Relaxed point defects in TiVB2C (R-3m)

Each is one defect in a periodic cell, named by the atoms that it adds and removes. Nearby atoms may have rearranged, and its site needn't be the most stable one. Unless it was free, the lattice is the bulk crystal's, which may come from another functional.

Cu in place of one Ti atom (B96C48CuTi47V48, net moment 0.1 μB), relaxed in r2SCAN:
240
Lattice="-8.9891 5.1903 0.0001 17.9782 0 0 0 1.7297 -22.3176" pbc="T T T"
B -1.504 2.598 -20.735
B 1.504 2.598 -20.735
B 4.493 2.595 -20.704
B 7.492 2.596 -20.704
B 10.486 2.596 -20.704
B 13.485 2.595 -20.704
B -2.994 3.458 -20.703
B 0 3.466 -20.732
B 2.994 3.458 -20.703
B 5.993 3.461 -20.7
B 8.989 3.462 -20.703
B 11.985 3.461 -20.7
B -5.995 5.191 -20.706
B -2.996 5.188 -20.704
B 0 5.188 -20.706
B 2.996 5.188 -20.704
B 5.995 5.191 -20.706
B 8.989 5.183 -20.736
B -7.486 6.052 -20.731
B -4.496 6.054 -20.7
B -1.497 6.054 -20.7
B 1.497 6.054 -20.7
B 4.496 6.054 -20.7
B 7.486 6.052 -20.731
Cu 0 1.729 -19.315
Ti 2.983 1.73 -19.07
Ti 5.993 1.73 -19.066
Ti 8.989 1.731 -19.072
Ti 11.985 1.73 -19.066
Ti 14.996 1.73 -19.07
Ti -4.493 4.324 -19.072
Ti -1.491 4.312 -19.07
Ti 1.491 4.312 -19.07
Ti 4.493 4.324 -19.072
Ti 7.498 4.337 -19.07
Ti 10.48 4.337 -19.07
B -1.481 2.585 -17.471
B 1.481 2.585 -17.471
B 4.489 2.594 -17.49
B 7.493 2.6 -17.49
B 10.485 2.6 -17.49
B 13.489 2.594 -17.49
B 0 3.445 -17.478
B -2.988 3.455 -17.489
B 2.988 3.455 -17.489
B 5.994 3.463 -17.5
B 8.989 3.469 -17.489
B 11.985 3.463 -17.5
B -5.998 5.193 -17.484
B -2.993 5.185 -17.49
B 0 5.184 -17.483
B 2.993 5.185 -17.49
B 5.998 5.193 -17.484
B 8.989 5.21 -17.472
B -7.504 6.062 -17.478
B -4.497 6.054 -17.499
B -1.496 6.053 -17.499
B 1.496 6.053 -17.499
B 4.497 6.054 -17.499
B 7.504 6.062 -17.478
V 3.012 1.72 -15.877
V 5.993 1.73 -15.893
V 8.989 1.731 -15.881
V 11.985 1.73 -15.893
V 14.966 1.72 -15.877
V -4.493 4.323 -15.881
V -1.498 4.342 -15.876
V 1.498 4.342 -15.876
V 4.493 4.323 -15.881
V 7.475 4.316 -15.876
V 10.503 4.316 -15.876
V 0 1.729 -15.837
C -2.998 3.461 -14.785
C 0 3.463 -14.784
C 2.998 3.461 -14.785
C 5.994 3.455 -14.784
C 8.989 3.457 -14.786
C 11.985 3.455 -14.784
C -7.488 6.053 -14.783
C -4.491 6.058 -14.784
C -1.503 6.057 -14.784
C 1.503 6.057 -14.784
C 4.491 6.058 -14.784
C 7.488 6.053 -14.783
V -1.502 2.596 -13.618
V 1.502 2.596 -13.618
V 4.501 2.599 -13.623
V 7.49 2.587 -13.624
V 10.488 2.587 -13.624
V 13.477 2.599 -13.623
V -5.992 5.19 -13.625
V -3.003 5.194 -13.624
V 0 5.189 -13.623
V 3.003 5.194 -13.624
V 5.992 5.19 -13.625
V 8.989 5.186 -13.618
C 0 1.729 -12.416
C 2.994 1.73 -12.418
C 5.992 1.73 -12.416
C 8.989 1.73 -12.418
C 11.986 1.73 -12.416
C 14.984 1.73 -12.418
C -4.493 4.324 -12.418
C -1.497 4.323 -12.418
C 1.497 4.323 -12.418
C 4.493 4.324 -12.418
C 7.492 4.326 -12.418
C 10.486 4.326 -12.418
Ti 1.497 0.865 -11.154
Ti 7.492 0.864 -11.157
Ti 10.487 0.864 -11.157
Ti 16.481 0.865 -11.154
Ti -2.996 3.46 -11.156
Ti 0 3.459 -11.154
Ti 2.996 3.46 -11.156
Ti 5.993 3.461 -11.157
Ti 8.989 3.46 -11.157
Ti 11.985 3.461 -11.157
Ti -4.495 6.054 -11.157
Ti 4.495 6.054 -11.157
C -1.499 2.595 -9.892
C 1.499 2.595 -9.892
C 4.495 2.595 -9.891
C 7.491 2.595 -9.892
C 10.487 2.595 -9.892
C 13.483 2.595 -9.891
C -5.993 5.191 -9.892
C -2.996 5.191 -9.891
C 0 5.19 -9.891
C 2.996 5.191 -9.891
C 5.993 5.191 -9.892
C 8.989 5.19 -9.892
V 0 1.73 -8.687
V 2.996 1.73 -8.687
V 5.993 1.73 -8.686
V 8.989 1.731 -8.688
V 11.986 1.73 -8.686
V 14.982 1.73 -8.687
V -4.494 4.326 -8.686
V -1.499 4.325 -8.686
V 1.499 4.325 -8.686
V 4.494 4.326 -8.686
V 7.491 4.324 -8.687
V 10.488 4.324 -8.687
C 1.498 0.864 -7.527
C 4.495 0.866 -7.527
C 7.491 0.864 -7.528
C 10.487 0.864 -7.528
C 13.484 0.866 -7.527
C 16.48 0.864 -7.527
C -2.997 3.46 -7.528
C 0 3.461 -7.528
C 2.997 3.46 -7.528
C 5.993 3.46 -7.527
C 8.989 3.46 -7.527
C 11.985 3.46 -7.527
V -1.499 2.596 -6.432
V 1.499 2.596 -6.432
V 4.494 2.595 -6.431
V 7.493 2.595 -6.432
V 10.486 2.595 -6.432
V 13.485 2.595 -6.431
V -5.992 5.191 -6.432
V -2.997 5.189 -6.429
V 0 5.192 -6.431
V 2.997 5.189 -6.429
V 5.992 5.191 -6.432
V 8.989 5.19 -6.434
B 1.498 0.865 -4.822
B 4.495 0.865 -4.822
B 7.491 0.865 -4.822
B 10.487 0.865 -4.822
B 13.483 0.865 -4.822
B 16.48 0.865 -4.822
B 0 1.73 -4.828
B 2.996 1.73 -4.828
B 5.993 1.73 -4.827
B 8.989 1.73 -4.827
B 11.985 1.73 -4.827
B 14.982 1.73 -4.828
B -2.996 3.461 -4.822
B 0 3.46 -4.822
B 2.996 3.461 -4.822
B 5.993 3.461 -4.822
B 8.989 3.46 -4.821
B 11.985 3.461 -4.822
B -4.494 4.325 -4.828
B -1.498 4.325 -4.827
B 1.498 4.325 -4.827
B 4.494 4.325 -4.828
B 7.491 4.325 -4.828
B 10.487 4.325 -4.828
Ti -1.498 2.596 -3.243
Ti 1.498 2.596 -3.243
Ti 4.494 2.595 -3.245
Ti 7.491 2.595 -3.243
Ti 10.487 2.595 -3.243
Ti 13.484 2.595 -3.245
Ti -5.992 5.191 -3.243
Ti -2.996 5.19 -3.244
Ti 0 5.191 -3.245
Ti 2.996 5.19 -3.244
Ti 5.992 5.191 -3.243
Ti 8.989 5.191 -3.242
B 1.5 0.866 -1.622
B 4.495 0.865 -1.62
B 7.49 0.865 -1.62
B 10.488 0.865 -1.62
B 13.483 0.865 -1.62
B 16.479 0.866 -1.622
B 0 1.732 -1.618
B 2.998 1.731 -1.616
B 5.993 1.729 -1.615
B 8.989 1.728 -1.616
B 11.985 1.729 -1.615
B 14.98 1.731 -1.616
B -2.996 3.461 -1.62
B 0 3.462 -1.62
B 2.996 3.461 -1.62
B 5.991 3.459 -1.62
B 8.989 3.459 -1.622
B 11.987 3.459 -1.62
B -4.494 4.326 -1.616
B -1.499 4.326 -1.615
B 1.499 4.326 -1.615
B 4.494 4.326 -1.616
B 7.489 4.324 -1.618
B 10.489 4.324 -1.618
Ti 2.996 0 -0.005
Ti 5.993 0 0
Ti 8.989 0 -0.004
Ti 11.985 0 0
Ti 14.982 0 -0.005
Ti -4.494 2.595 -0.004
Ti -1.498 2.595 -0.005
Ti 1.498 2.595 -0.005
Ti 4.494 2.595 -0.004
Ti 7.491 2.595 -0.005
Ti 10.487 2.595 -0.005
Ti 8.989 5.19 -0.027

Cu in place of one V atom (B96C48CuTi48V47, net moment 0.1 μB), relaxed in r2SCAN:
240
Lattice="-8.9891 5.1903 0.0001 17.9782 0 0 0 1.7297 -22.3176" pbc="T T T"
B -1.499 2.595 -20.708
B 1.499 2.595 -20.708
B 4.495 2.594 -20.71
B 7.49 2.595 -20.71
B 10.488 2.595 -20.71
B 13.484 2.594 -20.71
B -2.997 3.46 -20.705
B 0 3.461 -20.702
B 2.997 3.46 -20.705
B 5.992 3.459 -20.707
B 8.989 3.459 -20.705
B 11.986 3.459 -20.707
B -5.992 5.189 -20.708
B -2.996 5.19 -20.71
B 0 5.191 -20.708
B 2.996 5.19 -20.71
B 5.992 5.189 -20.708
B 8.989 5.19 -20.708
B -7.49 6.054 -20.702
B -4.494 6.055 -20.707
B -1.498 6.056 -20.706
B 1.498 6.056 -20.706
B 4.494 6.055 -20.707
B 7.49 6.054 -20.702
Ti 0 1.73 -19.086
Ti 2.998 1.729 -19.083
Ti 5.993 1.73 -19.085
Ti 8.989 1.732 -19.08
Ti 11.986 1.73 -19.085
Ti 14.98 1.729 -19.083
Ti -4.492 4.323 -19.079
Ti -1.498 4.326 -19.083
Ti 1.498 4.326 -19.083
Ti 4.492 4.323 -19.079
Ti 7.49 4.324 -19.082
Ti 10.488 4.324 -19.082
B -1.501 2.596 -17.498
B 1.501 2.596 -17.498
B 4.493 2.593 -17.496
B 7.49 2.598 -17.497
B 10.488 2.598 -17.497
B 13.486 2.593 -17.496
B -2.992 3.457 -17.502
B 0 3.463 -17.494
B 2.992 3.457 -17.502
B 5.989 3.459 -17.507
B 8.989 3.465 -17.503
B 11.989 3.459 -17.507
B -5.993 5.19 -17.497
B -2.993 5.189 -17.496
B 0 5.189 -17.497
B 2.993 5.189 -17.496
B 5.993 5.19 -17.497
B 8.989 5.187 -17.498
B -7.488 6.053 -17.494
B -4.493 6.052 -17.507
B -1.497 6.058 -17.506
B 1.497 6.058 -17.506
B 4.493 6.052 -17.507
B 7.488 6.053 -17.494
Cu 0 1.729 -15.868
V 3.011 1.711 -15.871
V 5.993 1.73 -15.888
V 8.989 1.742 -15.895
V 11.985 1.73 -15.888
V 14.967 1.711 -15.871
V -4.485 4.318 -15.896
V -1.489 4.346 -15.872
V 1.489 4.346 -15.872
V 4.485 4.318 -15.896
V 7.467 4.321 -15.872
V 10.511 4.321 -15.872
C -2.985 3.453 -14.794
C 0 3.504 -14.757
C 2.985 3.453 -14.794
C 5.984 3.453 -14.784
C 8.989 3.472 -14.793
C 11.994 3.453 -14.784
C -7.451 6.032 -14.757
C 7.451 6.032 -14.757
C -4.484 6.05 -14.785
C -1.499 6.066 -14.784
C 1.499 6.066 -14.784
C 4.484 6.05 -14.785
V -1.486 2.588 -13.633
V 1.486 2.588 -13.633
V 4.497 2.597 -13.622
V 7.49 2.593 -13.621
V 10.488 2.593 -13.621
V 13.482 2.597 -13.622
V -5.955 5.167 -13.616
V -2.998 5.19 -13.622
V 0 5.233 -13.616
V 2.998 5.19 -13.622
V 5.955 5.167 -13.616
V 8.989 5.203 -13.634
C 0 1.729 -12.435
C 3.002 1.725 -12.416
C 5.993 1.729 -12.418
C 8.989 1.746 -12.41
C 11.986 1.729 -12.418
C 14.976 1.725 -12.416
C -4.479 4.316 -12.409
C -1.497 4.332 -12.416
C 1.497 4.332 -12.416
C 4.479 4.316 -12.409
C 7.484 4.322 -12.416
C 10.494 4.322 -12.416
Ti 7.493 0.867 -11.156
Ti 10.485 0.867 -11.156
Ti -2.991 3.457 -11.166
Ti 0 3.46 -11.164
Ti 2.991 3.457 -11.166
Ti 5.989 3.461 -11.156
Ti 8.989 3.466 -11.165
Ti 11.989 3.461 -11.156
Ti -7.491 6.055 -11.164
Ti -4.494 6.052 -11.157
Ti 4.494 6.052 -11.157
Ti 7.491 6.055 -11.164
C -1.496 2.594 -9.893
C 1.496 2.594 -9.893
C 4.493 2.593 -9.889
C 7.49 2.598 -9.889
C 10.488 2.598 -9.889
C 13.486 2.593 -9.889
C -5.992 5.19 -9.891
C -2.994 5.19 -9.888
C 0 5.191 -9.891
C 2.994 5.19 -9.888
C 5.992 5.19 -9.891
C 8.989 5.194 -9.893
V 0 1.731 -8.687
V 2.996 1.729 -8.687
V 5.992 1.73 -8.687
V 8.989 1.734 -8.686
V 11.986 1.73 -8.687
V 14.982 1.729 -8.687
V -4.49 4.324 -8.686
V -1.499 4.325 -8.687
V 1.499 4.325 -8.687
V 4.49 4.324 -8.686
V 7.491 4.326 -8.687
V 10.488 4.326 -8.687
C 1.498 0.865 -7.527
C 4.495 0.864 -7.526
C 7.491 0.865 -7.526
C 10.487 0.865 -7.526
C 13.483 0.864 -7.526
C 16.48 0.865 -7.527
C -2.996 3.46 -7.528
C 0 3.46 -7.527
C 2.996 3.46 -7.528
C 5.992 3.46 -7.527
C 8.989 3.461 -7.528
C 11.986 3.46 -7.527
V -1.5 2.597 -6.431
V 1.5 2.597 -6.431
V 4.493 2.596 -6.429
V 7.492 2.596 -6.43
V 10.487 2.596 -6.43
V 13.485 2.596 -6.429
V -5.991 5.189 -6.43
V -2.996 5.189 -6.428
V 0 5.191 -6.429
V 2.996 5.189 -6.428
V 5.991 5.189 -6.43
V 8.989 5.188 -6.431
B 1.498 0.865 -4.821
B 4.495 0.865 -4.82
B 7.491 0.865 -4.821
B 10.487 0.865 -4.821
B 13.484 0.865 -4.82
B 16.48 0.865 -4.821
B 0 1.73 -4.827
B 2.997 1.73 -4.826
B 5.993 1.73 -4.826
B 8.989 1.73 -4.826
B 11.985 1.73 -4.826
B 14.982 1.73 -4.826
B -2.996 3.461 -4.82
B 0 3.46 -4.82
B 2.996 3.461 -4.82
B 5.993 3.461 -4.82
B 8.989 3.46 -4.82
B 11.985 3.461 -4.82
B -4.495 4.326 -4.826
B -1.498 4.325 -4.826
B 1.498 4.325 -4.826
B 4.495 4.326 -4.826
B 7.491 4.325 -4.826
B 10.487 4.325 -4.826
Ti -1.498 2.595 -3.243
Ti 1.498 2.595 -3.243
Ti 4.494 2.595 -3.243
Ti 7.491 2.596 -3.243
Ti 10.487 2.596 -3.243
Ti 13.484 2.595 -3.243
Ti -5.993 5.191 -3.243
Ti -2.996 5.19 -3.241
Ti 0 5.191 -3.244
Ti 2.996 5.19 -3.241
Ti 5.993 5.191 -3.243
Ti 8.989 5.191 -3.244
B 1.498 0.865 -1.619
B 4.495 0.865 -1.619
B 7.491 0.865 -1.619
B 10.487 0.865 -1.619
B 13.484 0.865 -1.619
B 16.48 0.865 -1.619
B 0 1.73 -1.613
B 2.996 1.73 -1.614
B 5.993 1.73 -1.615
B 8.989 1.73 -1.614
B 11.986 1.73 -1.615
B 14.982 1.73 -1.614
B -2.996 3.46 -1.619
B 0 3.46 -1.619
B 2.996 3.46 -1.619
B 5.993 3.46 -1.618
B 8.989 3.46 -1.618
B 11.986 3.46 -1.618
B -4.495 4.325 -1.615
B -1.498 4.325 -1.615
B 1.498 4.325 -1.615
B 4.495 4.325 -1.615
B 7.491 4.325 -1.614
B 10.487 4.325 -1.614
Ti 0 0 0.001
Ti 2.996 0 -0.004
Ti 5.993 0 -0.004
Ti 8.989 0 -0.004
Ti 11.985 0 -0.004
Ti 14.982 0 -0.004
Ti -4.494 2.595 -0.004
Ti -1.498 2.595 -0.004
Ti 1.498 2.595 -0.004
Ti 4.494 2.595 -0.004
Ti 7.491 2.595 -0.003
Ti 10.487 2.595 -0.003

Cu in place of one B atom (B95C48CuTi48V48), relaxed in r2SCAN:
240
Lattice="-8.9891 5.1903 0.0001 17.9782 0 0 0 1.7297 -22.3176" pbc="T T T"
B -1.5 2.594 -20.703
B 1.5 2.594 -20.703
B 4.497 2.595 -20.718
B 7.49 2.597 -20.718
B 10.488 2.597 -20.718
B 13.482 2.595 -20.718
B -2.998 3.458 -20.707
B 0 3.459 -20.679
B 2.998 3.458 -20.707
B 5.993 3.46 -20.713
B 8.989 3.461 -20.713
B 11.986 3.46 -20.713
B -5.991 5.188 -20.718
B -2.996 5.19 -20.711
B 0 5.192 -20.703
B 2.996 5.19 -20.711
B 5.991 5.188 -20.718
B 8.989 5.19 -20.711
B -7.489 6.054 -20.707
B -4.493 6.054 -20.714
B -1.498 6.057 -20.707
B 1.498 6.057 -20.707
B 4.493 6.054 -20.714
B 7.489 6.054 -20.707
Ti 0 1.699 -19.09
Ti 3.017 1.718 -19.094
Ti 5.993 1.733 -19.086
Ti 11.985 1.733 -19.086
Ti 14.961 1.718 -19.094
Ti 8.989 1.753 -19.094
Ti -4.497 4.322 -19.086
Ti -1.525 4.34 -19.09
Ti 1.525 4.34 -19.09
Ti 4.497 4.322 -19.086
Ti 7.487 4.324 -19.087
Ti 10.491 4.324 -19.087
B -1.629 2.52 -17.51
B 1.629 2.52 -17.51
B 4.514 2.592 -17.493
B 7.483 2.613 -17.493
B 10.495 2.613 -17.493
B 13.464 2.592 -17.493
B -3.029 3.456 -17.503
B 3.029 3.456 -17.503
B 5.993 3.46 -17.492
B 8.989 3.461 -17.507
B 11.986 3.46 -17.492
B -5.981 5.174 -17.492
B -2.999 5.192 -17.493
B 2.999 5.192 -17.493
B 5.981 5.174 -17.492
B 8.989 5.187 -17.493
B 0 5.34 -17.509
B -7.471 6.028 -17.502
B 7.471 6.028 -17.502
B -4.493 6.054 -17.507
B -1.512 6.085 -17.502
B 1.512 6.085 -17.502
B 4.493 6.054 -17.507
Cu 0 3.459 -17.29
V 3.024 1.715 -15.888
V 5.986 1.72 -15.883
V 11.992 1.72 -15.883
V 14.954 1.715 -15.888
V 8.989 1.763 -15.889
V -4.489 4.335 -15.884
V 4.489 4.335 -15.884
V 7.503 4.324 -15.883
V 10.475 4.324 -15.883
V 0 1.567 -15.83
V -1.638 4.406 -15.83
V 1.638 4.406 -15.83
C 0 3.46 -14.938
C -3.018 3.458 -14.771
C 3.018 3.458 -14.771
C 5.993 3.46 -14.783
C 8.989 3.457 -14.775
C 11.985 3.46 -14.783
C -7.478 6.037 -14.771
C 7.478 6.037 -14.771
C -4.497 6.056 -14.775
C -1.507 6.075 -14.771
C 1.507 6.075 -14.771
C 4.497 6.056 -14.775
V -1.499 2.594 -13.636
V 1.499 2.594 -13.636
V 4.481 2.595 -13.621
V 7.498 2.583 -13.622
V 10.48 2.583 -13.622
V 13.497 2.595 -13.621
V -5.999 5.201 -13.622
V -3.014 5.2 -13.596
V 0 5.19 -13.636
V 3.014 5.2 -13.596
V 5.999 5.201 -13.622
V 8.989 5.169 -13.596
C 0 1.734 -12.424
C 2.992 1.732 -12.417
C 5.995 1.729 -12.412
C 8.989 1.724 -12.417
C 11.983 1.729 -12.412
C 14.986 1.732 -12.417
C -4.493 4.323 -12.412
C -1.494 4.323 -12.424
C 1.494 4.323 -12.424
C 4.493 4.323 -12.412
C 7.49 4.327 -12.412
C 10.488 4.327 -12.412
Ti 1.497 0.868 -11.155
Ti 4.493 0.866 -11.153
Ti 13.486 0.866 -11.153
Ti 16.481 0.868 -11.155
Ti -2.993 3.459 -11.155
Ti 0 3.46 -11.167
Ti 2.993 3.459 -11.155
Ti 5.993 3.459 -11.162
Ti 8.989 3.458 -11.153
Ti 11.986 3.459 -11.162
Ti -1.496 6.052 -11.155
Ti 1.496 6.052 -11.155
C -1.497 2.596 -9.892
C 1.497 2.596 -9.892
C 4.495 2.596 -9.89
C 7.49 2.595 -9.89
C 10.488 2.595 -9.89
C 13.484 2.596 -9.89
C -5.993 5.19 -9.889
C -2.997 5.191 -9.89
C 0 5.188 -9.892
C 2.997 5.191 -9.89
C 5.993 5.19 -9.889
C 8.989 5.19 -9.89
V 0 1.73 -8.687
V 2.997 1.732 -8.683
V 5.992 1.73 -8.684
V 8.989 1.731 -8.684
V 11.986 1.73 -8.684
V 14.981 1.732 -8.683
V -4.495 4.324 -8.686
V -1.498 4.325 -8.688
V 1.498 4.325 -8.688
V 4.495 4.324 -8.686
V 7.49 4.324 -8.685
V 10.488 4.324 -8.685
C 1.498 0.865 -7.526
C 4.494 0.865 -7.526
C 7.491 0.865 -7.527
C 10.487 0.865 -7.527
C 13.484 0.865 -7.526
C 16.48 0.865 -7.526
C -2.996 3.46 -7.528
C 0 3.459 -7.527
C 2.996 3.46 -7.528
C 5.993 3.46 -7.527
C 8.989 3.46 -7.528
C 11.986 3.46 -7.527
V -1.499 2.597 -6.431
V 1.499 2.597 -6.431
V 4.494 2.597 -6.43
V 7.492 2.597 -6.43
V 10.486 2.597 -6.43
V 13.484 2.597 -6.43
V -5.993 5.19 -6.431
V -2.996 5.187 -6.43
V 0 5.189 -6.431
V 2.996 5.187 -6.43
V 5.993 5.19 -6.431
V 8.989 5.187 -6.431
B 1.498 0.865 -4.823
B 4.495 0.865 -4.823
B 7.491 0.865 -4.823
B 10.487 0.865 -4.823
B 13.484 0.865 -4.823
B 16.48 0.865 -4.823
B 0 1.73 -4.829
B 2.996 1.73 -4.828
B 5.993 1.73 -4.828
B 8.989 1.73 -4.828
B 11.985 1.73 -4.828
B 14.982 1.73 -4.828
B -2.996 3.46 -4.822
B 0 3.46 -4.823
B 2.996 3.46 -4.822
B 5.993 3.46 -4.822
B 8.989 3.46 -4.822
B 11.985 3.46 -4.822
B -4.495 4.325 -4.828
B -1.498 4.325 -4.828
B 1.498 4.325 -4.828
B 4.495 4.325 -4.828
B 7.491 4.325 -4.828
B 10.487 4.325 -4.828
Ti -1.498 2.595 -3.245
Ti 1.498 2.595 -3.245
Ti 4.494 2.595 -3.246
Ti 7.491 2.595 -3.246
Ti 10.487 2.595 -3.246
Ti 13.484 2.595 -3.246
Ti -5.993 5.191 -3.246
Ti -2.996 5.19 -3.246
Ti 0 5.19 -3.246
Ti 2.996 5.19 -3.246
Ti 5.993 5.191 -3.246
Ti 8.989 5.191 -3.245
B 1.498 0.865 -1.621
B 4.494 0.865 -1.623
B 7.491 0.865 -1.623
B 10.487 0.865 -1.623
B 13.484 0.865 -1.623
B 16.48 0.865 -1.621
B 0 1.73 -1.615
B 2.996 1.73 -1.617
B 5.993 1.73 -1.619
B 8.989 1.73 -1.618
B 11.986 1.73 -1.619
B 14.982 1.73 -1.617
B -2.996 3.46 -1.621
B 0 3.46 -1.621
B 2.996 3.46 -1.621
B 5.993 3.461 -1.623
B 8.989 3.461 -1.621
B 11.985 3.461 -1.623
B -4.494 4.325 -1.618
B -1.498 4.325 -1.617
B 1.498 4.325 -1.617
B 4.494 4.325 -1.618
B 7.491 4.326 -1.617
B 10.487 4.326 -1.617
Ti 0 0.003 -0.002
Ti 5.993 0.001 -0.008
Ti 8.989 0.001 -0.01
Ti 11.985 0.001 -0.008
Ti -1.496 2.594 -0.002
Ti 1.496 2.594 -0.002
Ti 4.495 2.594 -0.008
Ti 7.49 2.595 -0.008
Ti 10.488 2.595 -0.008
Ti 13.484 2.594 -0.008
Ti -5.992 5.19 -0.01
Ti 5.992 5.19 -0.01
